Relaxed structures: Ti5Ge3 on BeTe(001)

The contact is strained to fit the semiconductor's face, in one or more orientations, and the learned potential PET-MAD chose the terminations. DFT then relaxed each cell, with the semiconductor's middle held.

A periodic cell with two interfaces (Be38Ge24Te46Ti46), relaxed in r2SCAN:
154
Lattice="4.0024 8.0047 0 -8.0047 4.0024 0 3.185 1.6004 39.0402" pbc="T T T"
Te -4.002 2.001 0
Te 0 2.001 0
Te -4.002 6.003 0
Te 0 6.003 0
Te -4.002 10.006 0
Be -2.001 2.001 1.415
Be -6.003 6.003 1.415
Be -2.001 6.004 1.415
Be 2.001 6.003 1.415
Be -2.001 10.006 1.415
Te -6.003 4.002 2.83
Te -2.001 4.002 2.83
Te 2.001 4.002 2.83
Te -2.001 8.005 2.83
Te 2.001 8.005 2.83
Be -4.002 4.002 4.245
Be 0 4.002 4.245
Be -4.002 8.005 4.245
Be 0 8.005 4.245
Be 4.002 8.005 4.245
Te 0.029 2 5.639
Te -3.983 6.002 5.655
Te -0.008 6.011 5.668
Te -4.017 9.993 5.686
Te -0.014 10.007 5.659
Be -1.975 2.067 7.005
Be -5.975 5.98 7.05
Be -2.003 5.931 7.095
Be 1.97 5.978 7.082
Be -2.012 10.04 7.1
Te 1.903 8.063 8.441
Te -5.867 4.048 8.476
Te -1.936 3.951 8.474
Te 2.026 3.985 8.6
Te -2.095 7.956 8.554
Be 4.038 7.916 9.384
Be -0.073 7.761 9.831
Be -0.038 3.926 9.928
Be -4.026 8.306 10.061
Te -3.848 10.626 11.342
Te 0.262 5.899 11.386
Te -3.517 4.325 11.539
Te -0.605 9.031 11.797
Te -0.618 2.287 12.112
Te -4.843 7.511 12.272
Ti -1.466 4.752 13.369
Ti 2.358 6.009 13.378
Ti 4.527 8.184 13.633
Ti -2.603 9.225 13.556
Ti 0.763 10.354 13.558
Ti -4.437 5.214 13.772
Ti -0.152 7.269 13.951
Ge 2.086 8.266 14.646
Ge -2.517 6.754 14.675
Ge 0.639 4.87 14.948
Ti -0.769 2.671 14.993
Ti -4.889 7.982 15.046
Ge 1.656 1.789 15.258
Ge -3.837 10.312 15.506
Ge -3.007 3.887 15.565
Ti -1.488 11.276 15.872
Ti -4.138 6.05 16.63
Ti -2.134 8.361 16.623
Ti 3.763 8.68 16.618
Ti 0.79 9.312 16.619
Ti -1.131 5.45 16.71
Ti 1.75 6.396 16.693
Ti 1.134 3.421 17.272
Ge -1.274 2.845 17.7
Ge -4.6 8.405 17.714
Ge -6.026 4.874 18.042
Ti -3.526 4.074 18.195
Ti 4.465 6.737 18.181
Ge -1.042 9.951 18.29
Ge -2.484 6.423 18.659
Ge 2.226 7.988 18.654
Ti -0.209 7.448 19.019
Ti -0.825 4.423 19.717
Ti 2.092 5.397 19.715
Ti -4.942 6.479 19.744
Ti -2.928 8.785 19.737
Ti 4.162 9.509 19.745
Ti 1.167 10.145 19.733
Ti -1.556 11.479 20.464
Ge -3.276 4.508 20.82
Ge 4.01 6.923 20.832
Ge -0.728 8.982 21.166
Ti -2.24 6.854 21.299
Ti 1.77 8.187 21.292
Ge 0.264 6.038 21.389
Ge -1.136 2.509 21.748
Ge -4.512 8.06 21.758
Ti 1.1 3.518 22.246
Ti -1.567 4.87 22.84
Ti -4.615 5.492 22.783
Ti 4.421 8.518 22.807
Ti -2.574 9.535 22.85
Ti 0.422 10.566 22.781
Ti 2.428 6.224 22.855
Ti -0.312 7.638 23.517
Ge -2.746 6.986 23.975
Ge 1.999 8.614 23.996
Ge 0.573 5.141 24.326
Ge 1.578 2.024 24.546
Ti -0.878 2.94 24.46
Ti 3.009 4.203 24.467
Ge -3.136 4.137 24.753
Ge 4.117 6.572 24.815
Ti -1.565 11.505 24.808
Ti 0.323 9.591 25.733
Ti -1.317 5.759 25.842
Ti 1.712 6.779 25.94
Ti -2.444 8.605 25.94
Ti -4.329 5.971 26.043
Ti 3.762 8.861 25.988
Te 3.03 4.243 27.355
Te -0.853 3.436 27.457
Te -0.452 7.617 27.638
Te -0.937 11.618 27.634
Te 3.115 7.674 28.232
Be 1.136 3.642 29.033
Be 1.195 11.561 29.104
Be 5.257 7.532 29.364
Be 1.123 7.615 29.521
Te -2.802 5.61 30.382
Te 5.25 9.676 30.516
Te 1.136 5.512 30.619
Te -2.781 9.503 30.558
Te 1.13 9.682 30.661
Be -4.71 5.602 31.909
Be -0.934 5.555 31.943
Be 3.259 5.585 31.963
Be -0.906 9.638 32.045
Be 3.213 9.634 31.975
Te -0.821 3.599 33.402
Te 3.206 3.588 33.376
Te -0.826 7.58 33.379
Te 3.187 7.607 33.362
Te -0.822 11.645 33.402
Be 1.184 3.602 34.795
Be -2.818 7.604 34.795
Be 1.184 7.604 34.795
Be 5.186 7.604 34.795
Be 1.184 11.606 34.795
Te -2.818 5.603 36.21
Te 1.184 5.603 36.21
Te -2.818 9.605 36.21
Te 1.184 9.605 36.21
Te 5.186 9.605 36.21
Be -4.82 5.603 37.625
Be -0.817 5.603 37.625
Be 3.185 5.603 37.625
Be -0.817 9.605 37.625
Be 3.185 9.605 37.625

A periodic cell with two interfaces (Be31Ge21Te36Ti38), relaxed in r2SCAN:
126
Lattice="-8.0047 0 0 -4.0024 -8.0047 0 3.6619 2.7891 40.2874" pbc="T T T"
Te -8.005 -6.003 0
Te -4.002 -6.003 0
Te -8.005 -2.001 0
Te -4.002 -2.001 0
Be -10.006 -6.003 1.415
Be -6.004 -6.003 1.415
Be -6.004 -2.001 1.415
Be -2.001 -2.001 1.415
Te -6.004 -4.002 2.83
Te -2.001 -4.002 2.83
Te -6.003 0 2.83
Te -2.001 0 2.83
Be -8.005 -4.002 4.245
Be -4.002 -4.002 4.245
Be -4.002 0 4.245
Be 0 0 4.245
Te -7.993 -6.011 5.665
Te -3.99 -6.008 5.662
Te -8.031 -2.01 5.665
Te -4.029 -1.996 5.662
Be -9.989 -6.023 7.069
Be -5.987 -6.016 7.064
Be -6.035 -2.011 7.067
Be -2.039 -2.009 7.066
Te -6.013 -4.018 8.49
Te -2.038 -4.017 8.474
Te -6.023 -0.022 8.505
Te -1.986 -0.007 8.493
Be -4.038 -4.074 9.945
Be -8.034 -4.046 9.85
Be -3.997 -0.041 9.876
Be -0.01 -0.008 9.942
Te -8.287 -6.009 11.192
Te -3.569 -2.09 11.239
Te -4.292 -6.066 11.537
Te -7.677 -1.936 11.459
Ti -5.696 -3.652 12.608
Ti -2.161 -5.716 13.27
Ti -1.334 -2.705 13.571
Ti -4.615 -1.289 13.633
Ge -7.642 -4.847 13.835
Ti 0.545 -0.399 14.078
Ge -2.207 -0.281 14.172
Ti -5.248 -5.863 14.35
Ge -3.706 -3.749 14.498
Ti -6.147 -2.992 15.336
Ti -4.336 0.859 15.269
Ge -2.903 -6.48 15.712
Ti -1.329 -4.334 15.784
Ge -0.399 -1.882 16.066
Ti -3.129 -1.896 16.164
Ti -1.281 0.571 16.519
Ge -6.847 -5.32 16.567
Ti -6.231 -0.749 17.139
Ti -4.338 -4.632 17.164
Ti -9.295 -5.917 17.824
Ge -3.701 -0.026 17.786
Ti -7.479 -3.458 18.17
Ge -2.233 -3.477 18.173
Ti -1.281 -1.052 18.526
Ge 0.29 1.062 18.609
Ti -6.217 -6.198 19.196
Ti -4.378 -2.341 19.177
Ge -6.883 -1.597 19.777
Ti -5.305 0.51 19.847
Ge -8.351 -5.066 20.212
Ti -3.131 -5.048 20.185
Ti -1.305 -2.63 20.557
Ge -2.881 -0.521 20.631
Ti -6.224 -3.922 21.219
Ti -0.38 0.227 21.217
Ge -3.72 -3.17 21.792
Ti -5.297 -1.063 21.876
Ge 1.757 1.386 22.203
Ti -3.473 1.345 22.251
Ti -1.302 -4.189 22.59
Ge -7.718 -2.088 22.63
Ti -4.4 -5.487 23.192
Ti -2.224 -1.367 23.275
Ge -6.897 -4.788 23.867
Ti -5.303 -2.693 23.884
Ti 0.845 -0.189 24.205
Ge -4.385 -0.241 24.282
Ti -9.34 -5.801 24.606
Ge -2.923 -3.684 24.716
Ti -0.393 -2.918 25.19
Ti -2.24 0.942 25.216
Ge 0.254 1.69 25.762
Ti -5.312 -4.298 26.077
Ge -6.256 -1.804 26.177
Ti -3.584 -1.803 26.339
Ge -7.695 -5.211 26.607
Ti -5.258 0.567 26.696
Ti -0.416 -0.745 27.091
Ti -2.24 -4.545 27.207
Te -2.82 0.165 28.009
Te -4.355 -3.345 28.668
Te 1.005 1.054 28.714
Te -0.446 -2.959 28.899
Be -6.426 -3.274 30.341
Be -2.362 -3.185 30.408
Be 1.651 0.798 30.907
Te -6.332 -5.267 31.657
Te -2.409 -1.176 31.713
Te -6.337 -1.32 31.847
Te -2.301 -5.111 31.911
Be -8.213 -5.171 33.215
Be -4.437 -5.178 33.193
Be -4.276 -1.252 33.234
Be -0.454 -1.25 33.181
Te -4.332 0.794 34.615
Te -0.357 0.786 34.595
Te -4.348 -3.223 34.659
Te -0.333 -3.204 34.651
Be -6.344 -3.214 36.042
Be -2.342 -3.214 36.042
Be -2.342 0.788 36.042
Be 1.661 0.788 36.042
Te -6.344 -5.216 37.457
Te -2.342 -5.216 37.457
Te -6.344 -1.213 37.457
Te -2.342 -1.213 37.457
Be -8.345 -5.216 38.872
Be -4.343 -5.216 38.872
Be -4.343 -1.213 38.872
Be -0.34 -1.213 38.872
